Relaxed surfaces of La2ZrO5 (Pnma)

Miller indices refer to the conventional cell with roughly a = 7.8 Å, b = 3.9 Å, c = 16.6 Å. A slab's termination, or an adsorbate's site, needn't be the most stable one. Unless it was free, the lattice is the bulk crystal's, which may come from another functional.

A (013) slab (24 La, 60 O and 12 Zr atoms), relaxed in r2SCAN:
96
Lattice="7.7654 0 0 0 20.2594 0 0 0 24.2364" pbc="T T F"
O 3.178 3.711 8.062
O 6.524 3.964 8.087
O 0.704 13.841 8.062
O 5.124 14.094 8.087
O 0.841 7.338 8.259
O 3.042 17.467 8.259
O 1.54 0.588 8.362
O 2.343 10.718 8.362
O 4.564 0.783 8.626
O 7.084 10.912 8.626
Zr 4.839 4.762 8.905
La 0.904 5.061 8.884
La 2.762 8.428 8.935
Zr 6.809 14.891 8.905
La 2.979 15.191 8.884
La 1.121 18.558 8.935
La 6.861 1.681 8.952
Zr 2.893 1.911 9.013
La 4.787 11.811 8.952
Zr 0.99 12.041 9.013
La 6.826 8.53 9.09
La 4.822 18.66 9.09
O 3.287 6.116 9.544
O 0.595 16.246 9.544
O 4.755 9.403 9.578
O 6.893 19.533 9.578
O 1.058 2.862 9.743
O 2.825 12.992 9.743
O 6.157 6.183 9.794
O 5.491 16.313 9.794
O 4.738 3.356 10.225
O 6.91 13.486 10.225
O 3.066 1.435 11.093
O 0.816 11.564 11.093
O 6.643 1.675 11.297
O 0.907 5.198 11.323
O 2.317 8.518 11.26
O 5.005 11.805 11.297
O 2.975 15.328 11.323
O 1.566 18.648 11.26
O 7.174 8.638 11.395
O 4.474 18.768 11.395
La 2.908 6.14 12.045
La 0.975 16.269 12.045
Zr 4.878 2.573 12.077
La 0.932 2.83 12.099
La 4.815 9.56 12.138
Zr 6.77 12.702 12.077
La 2.951 12.959 12.099
La 6.833 19.69 12.138
La 6.79 6.25 12.191
Zr 0.996 9.817 12.16
La 4.858 16.38 12.191
Zr 2.887 19.947 12.16
O 3.291 3.751 12.842
O 0.591 13.881 12.842
O 1.122 0.584 12.939
O 4.79 7.191 12.914
O 2.761 10.714 12.939
O 6.858 17.321 12.914
O 6.199 3.871 12.977
O 5.449 14.001 12.977
O 4.699 0.825 13.143
O 6.949 10.955 13.143
O 0.855 9.034 14.011
O 3.028 19.163 14.011
O 2.275 6.206 14.443
O 1.608 16.336 14.443
O 4.941 9.527 14.493
O 6.707 19.657 14.493
O 0.873 2.986 14.659
O 7.17 6.273 14.693
O 3.01 13.116 14.659
O 4.478 16.403 14.693
La 2.943 3.859 15.147
La 0.939 13.989 15.147
Zr 4.873 0.349 15.223
Zr 6.775 10.479 15.223
La 0.904 0.579 15.284
La 6.644 3.961 15.302
Zr 0.956 7.628 15.332
La 2.979 10.708 15.284
La 5.004 14.091 15.302
Zr 2.927 17.758 15.332
La 4.786 7.329 15.352
La 6.862 17.458 15.352
O 3.202 1.477 15.611
O 0.681 11.607 15.611
O 6.226 1.672 15.875
O 5.422 11.801 15.875
O 4.723 5.052 15.977
O 6.925 15.182 15.977
O 2.641 8.426 16.15
O 1.242 18.555 16.15
O 7.061 8.678 16.175
O 4.587 18.808 16.175

A (013) slab with F added as an adsorbate (1 F, 24 La, 60 O and 12 Zr atoms, net moment 1 μB), relaxed in r2SCAN with the first 62 atoms held:
97
Lattice="7.7654 0 0 0 20.2594 0 0 0 24.2364" pbc="T T F"
O 3.178 3.711 6.812
O 6.524 3.964 6.837
O 0.704 13.841 6.812
O 5.124 14.094 6.837
O 0.841 7.338 7.009
O 3.042 17.467 7.009
O 1.54 0.588 7.112
O 2.343 10.718 7.112
O 4.564 0.783 7.376
O 7.084 10.912 7.376
La 0.904 5.061 7.634
La 2.979 15.191 7.634
La 6.861 1.681 7.702
Zr 4.839 4.762 7.655
La 2.762 8.428 7.685
La 4.787 11.811 7.702
Zr 6.809 14.891 7.655
La 1.121 18.558 7.685
Zr 2.893 1.911 7.763
La 6.826 8.53 7.84
Zr 0.99 12.041 7.763
La 4.822 18.66 7.84
O 3.287 6.116 8.294
O 4.755 9.403 8.328
O 0.595 16.246 8.294
O 6.893 19.533 8.328
O 1.058 2.862 8.493
O 6.157 6.183 8.544
O 2.825 12.992 8.493
O 5.491 16.313 8.544
O 4.738 3.356 8.975
O 6.91 13.486 8.975
O 3.066 1.435 9.843
O 0.816 11.564 9.843
O 6.643 1.675 10.047
O 2.317 8.518 10.01
O 5.005 11.805 10.047
O 1.566 18.648 10.01
O 0.907 5.198 10.073
O 7.174 8.638 10.145
O 2.975 15.328 10.073
O 4.474 18.768 10.145
Zr 4.878 2.573 10.827
La 0.932 2.83 10.849
La 2.908 6.14 10.795
Zr 6.77 12.702 10.827
La 2.951 12.959 10.849
La 0.975 16.269 10.795
La 6.79 6.25 10.941
La 4.815 9.56 10.888
Zr 0.996 9.817 10.91
La 4.858 16.38 10.941
La 6.833 19.69 10.888
Zr 2.887 19.947 10.91
O 3.291 3.751 11.592
O 0.591 13.881 11.592
O 1.122 0.584 11.689
O 6.199 3.871 11.727
O 4.79 7.191 11.664
O 2.761 10.714 11.689
O 5.449 14.001 11.727
O 6.858 17.321 11.664
O 4.697 0.8 11.897
O 6.973 10.93 11.858
O 2.979 19.127 12.746
O 0.86 9.094 12.865
O 2.327 6.286 13.062
O 1.626 16.288 13.211
O 0.875 2.953 13.34
O 7.103 6.358 13.275
O 4.967 9.654 13.328
O 6.718 19.655 13.253
O 3.004 13.056 13.47
O 4.478 16.374 13.452
Zr 6.958 10.274 13.901
La 0.943 14.024 13.9
Zr 4.886 0.407 13.976
La 0.902 0.616 14.018
La 2.864 3.939 13.963
La 2.788 10.587 14.027
La 4.967 14.139 14.018
La 6.75 4.049 14.106
La 4.796 7.298 14.076
La 6.836 17.494 14.115
Zr 2.916 17.771 14.101
Zr 0.983 7.391 14.166
O 3.209 1.506 14.366
O 0.62 11.6 14.462
O 5.494 11.671 14.546
O 6.256 1.705 14.605
O 4.744 5.085 14.671
O 6.895 15.15 14.724
O 2.642 8.369 14.887
O 7.085 8.557 14.933
O 1.232 18.526 14.91
O 4.59 18.813 14.896
F 0.969 5.431 15.255

A (013) slab (24 La, 60 O and 12 Zr atoms), relaxed in HSE06+D4 with the first 62 atoms held:
96
Lattice="7.7654 0 0 0 20.2594 0 0 0 24.2364" pbc="T T F"
O 3.178 3.711 6.812
O 6.524 3.964 6.837
O 0.704 13.841 6.812
O 5.124 14.094 6.837
O 0.841 7.338 7.009
O 3.042 17.467 7.009
O 1.54 0.588 7.112
O 2.343 10.718 7.112
O 4.564 0.783 7.376
O 7.084 10.912 7.376
La 0.904 5.061 7.634
La 2.979 15.191 7.634
La 6.861 1.681 7.702
Zr 4.839 4.762 7.655
La 2.762 8.428 7.685
La 4.787 11.811 7.702
Zr 6.809 14.891 7.655
La 1.121 18.558 7.685
Zr 2.893 1.911 7.763
La 6.826 8.53 7.84
Zr 0.99 12.041 7.763
La 4.822 18.66 7.84
O 3.287 6.116 8.294
O 4.755 9.403 8.328
O 0.595 16.246 8.294
O 6.893 19.533 8.328
O 1.058 2.862 8.493
O 6.157 6.183 8.544
O 2.825 12.992 8.493
O 5.491 16.313 8.544
O 4.738 3.356 8.975
O 6.91 13.486 8.975
O 3.066 1.435 9.843
O 0.816 11.564 9.843
O 6.643 1.675 10.047
O 2.317 8.518 10.01
O 5.005 11.805 10.047
O 1.566 18.648 10.01
O 0.907 5.198 10.073
O 7.174 8.638 10.145
O 2.975 15.328 10.073
O 4.474 18.768 10.145
Zr 4.878 2.573 10.827
La 0.932 2.83 10.849
La 2.908 6.14 10.795
Zr 6.77 12.702 10.827
La 2.951 12.959 10.849
La 0.975 16.269 10.795
La 6.79 6.25 10.941
La 4.815 9.56 10.888
Zr 0.996 9.817 10.91
La 4.858 16.38 10.941
La 6.833 19.69 10.888
Zr 2.887 19.947 10.91
O 3.291 3.751 11.592
O 0.591 13.881 11.592
O 1.122 0.584 11.689
O 6.199 3.871 11.727
O 4.79 7.191 11.664
O 2.761 10.714 11.689
O 5.449 14.001 11.727
O 6.858 17.321 11.664
O 4.702 0.83 11.875
O 6.946 10.959 11.875
O 0.83 9.005 12.713
O 3.053 19.135 12.713
O 2.371 6.252 13.196
O 4.944 9.521 13.231
O 1.511 16.382 13.196
O 6.704 19.651 13.231
O 0.874 2.997 13.386
O 7.259 6.25 13.399
O 3.008 13.127 13.386
O 4.389 16.38 13.399
Zr 4.875 0.35 13.942
La 2.952 3.836 13.87
Zr 6.773 10.479 13.942
La 0.931 13.966 13.87
La 0.877 0.604 14.004
La 6.649 3.977 14.017
La 4.618 7.303 14.039
La 3.005 10.734 14.004
La 4.999 14.107 14.017
La 7.031 17.433 14.039
Zr 0.93 7.648 14.06
Zr 2.952 17.778 14.06
O 3.205 1.479 14.304
O 0.677 11.608 14.304
O 6.223 1.681 14.569
O 5.425 11.81 14.569
O 4.722 5.04 14.678
O 6.926 15.169 14.678
O 2.631 8.458 14.852
O 7.126 8.717 14.91
O 1.252 18.588 14.852
O 4.522 18.846 14.91
